Relaxed structures: I-42m Ag2ZnSnS4(001) on F-43m BP(110)

3 cells of Ag2ZnSnS4(001) on 6 of BP(110), with [010] along [1-1-2]; the film is strained by +1.7% and −4.1% in the plane and +1.5% along its normal. The learned potential PET-MAD placed the film on the substrate, for up to three pairs of terminations. DFT then relaxed up to 6 Å on each side of the interface, with the rest of the substrate held and the rest of the film rigid, and the same atoms of each slab alone.

The strained slab of I-42m Ag2ZnSnS4(001) alone (24 Ag, 48 S, 12 Sn and 12 Zn atoms), relaxed in r2SCAN+rVV10:
96
Lattice="3.201 4.527 0 -12.8041 9.0539 0 0 0 35.84" pbc="T T F"
Ag -0.214 3.99 6.802
Ag -4.483 7.011 6.802
Ag -8.751 10.026 6.803
S 0.155 1.763 7.215
S -4.113 4.784 7.215
S -0.572 6.22 7.215
S -8.381 7.799 7.215
S -4.841 9.241 7.215
S -9.109 12.256 7.215
Zn -2.341 5.497 8.632
Zn -6.609 8.515 8.632
Zn -10.877 11.532 8.632
Sn -1.809 1.723 8.672
Sn -6.077 4.742 8.672
Sn -10.345 7.759 8.672
S -2.062 3.674 10.086
S 1.66 4.304 10.088
S -6.33 6.692 10.086
S -2.608 7.323 10.088
S -10.598 9.709 10.086
S -6.876 10.34 10.088
Ag -0.202 3.977 11.74
Ag -4.47 6.995 11.74
Ag -8.738 10.013 11.74
Ag -3.931 3.221 11.762
Ag -8.199 6.239 11.762
Ag -12.467 9.258 11.762
S 0.008 2.087 13.418
S -4.26 5.105 13.418
S -0.404 5.864 13.417
S -8.528 8.123 13.418
S -4.672 8.883 13.417
S -8.94 11.9 13.417
Zn -1.798 1.709 14.844
Zn -6.066 4.727 14.844
Sn -2.331 5.48 14.828
Zn -10.334 7.745 14.844
Sn -6.599 8.498 14.828
Sn -10.867 11.516 14.828
S -2.047 3.549 16.255
S 1.654 4.396 16.253
S -6.316 6.567 16.255
S -2.614 7.414 16.253
S -10.584 9.585 16.255
S -6.882 10.432 16.253
Ag -3.936 3.223 17.907
Ag -0.197 3.976 17.929
Ag -8.204 6.241 17.907
Ag -4.465 6.994 17.929
Ag -12.472 9.259 17.907
Ag -8.733 10.012 17.929
S 0.129 2.092 19.585
S -4.139 5.11 19.585
S -0.526 5.859 19.586
S -8.407 8.128 19.585
S -4.794 8.877 19.586
S -9.062 11.896 19.586
Sn -1.797 1.708 20.996
Sn -6.065 4.726 20.996
Zn -2.332 5.482 21.011
Sn -10.333 7.744 20.996
Zn -6.6 8.5 21.011
Zn -10.868 11.518 21.011
S -2.081 3.641 22.42
S 1.687 4.303 22.422
S -6.349 6.659 22.42
S -2.581 7.321 22.422
S -10.617 9.677 22.42
S -6.849 10.339 22.422
Ag -3.931 3.221 24.096
Ag -0.202 3.977 24.075
Ag -8.199 6.239 24.096
Ag -4.47 6.995 24.075
Ag -12.467 9.258 24.096
Ag -8.738 10.013 24.075
S -0.394 5.89 25.75
S -4.662 8.908 25.75
S -8.93 11.926 25.75
S 0.029 2.067 25.75
S -4.239 5.085 25.75
S -8.507 8.103 25.75
Zn -1.782 1.708 27.205
Zn -6.05 4.726 27.205
Sn -2.315 5.48 27.166
Zn -10.318 7.745 27.205
Sn -6.583 8.498 27.166
Sn -10.852 11.516 27.166
S -1.688 3.618 28.623
S 1.336 4.327 28.623
S -5.956 6.636 28.623
S -2.932 7.345 28.623
S -10.224 9.654 28.623
S -7.2 10.363 28.623
Ag -3.91 3.214 29.038
Ag -8.178 6.232 29.038
Ag -12.446 9.25 29.038
